Relaxed point defects in Bi3SbTe6 (P21/m)

Each is one defect in a periodic cell, named by the atoms that it adds and removes. Nearby atoms may have rearranged, and its site needn't be the most stable one. Unless it was free, the lattice is the bulk crystal's, which may come from another functional.

One Te vacancy (Bi18Sb6Te35), relaxed in r2SCAN+rVV10:
59
Lattice="13.0187 0 -0.0185 0 13.0211 0 -17.3411 13.0211 12.6204" pbc="T T T"
Sb 10.485 5.428 0.333
Sb 10.485 9.763 0.333
Sb 10.466 1.085 0.435
Te 4.75 5.421 0.828
Te 4.75 9.77 0.828
Te 4.657 1.085 1.013
Te -0.849 7.596 1.44
Te -0.867 3.257 1.47
Te -0.867 11.935 1.47
Bi 6.885 7.596 1.765
Bi 6.869 3.219 1.855
Bi 6.869 11.973 1.855
Te 8.896 5.433 2.686
Te 8.896 9.758 2.686
Te 8.908 14.106 2.788
Te 2.024 5.3 3.301
Te 2.024 9.891 3.301
Bi -0.791 5.398 4.107
Bi -0.791 9.794 4.107
Bi 0.132 14.106 4.068
Te 5.722 7.596 4.832
Te 5.637 11.968 4.909
Te 5.637 16.245 4.909
Bi 2.66 7.596 5.387
Bi 2.57 12.024 5.61
Bi 2.57 16.188 5.61
Te -0.392 7.596 6.126
Te -0.503 12.057 6.066
Te -0.503 16.155 6.066
Te -3.867 9.793 6.416
Te -3.867 18.419 6.416
Te -3.951 14.106 6.465
Bi -6.952 9.768 7.085
Bi -6.952 18.444 7.085
Bi -6.963 14.106 7.158
Te -10 9.75 7.667
Te -10 18.462 7.667
Te -10.051 14.106 7.894
Bi -3.526 20.617 8.411
Bi -3.594 11.939 8.486
Bi -3.594 16.274 8.486
Te -6.391 11.899 9.335
Te -6.391 16.313 9.335
Te -6.326 20.617 9.287
Te -13.232 11.94 9.856
Te -13.232 16.272 9.856
Te -13.218 20.617 9.864
Bi -11.201 18.435 10.801
Bi -11.201 22.798 10.801
Bi -11.288 14.106 10.923
Te -3.488 18.466 11.126
Te -3.488 22.768 11.126
Te -3.496 14.106 11.151
Te -9.075 20.617 11.701
Te -9.125 16.252 11.781
Te -9.125 24.981 11.781
Sb -14.82 16.309 12.201
Sb -14.776 20.617 12.224
Sb -14.82 24.924 12.201
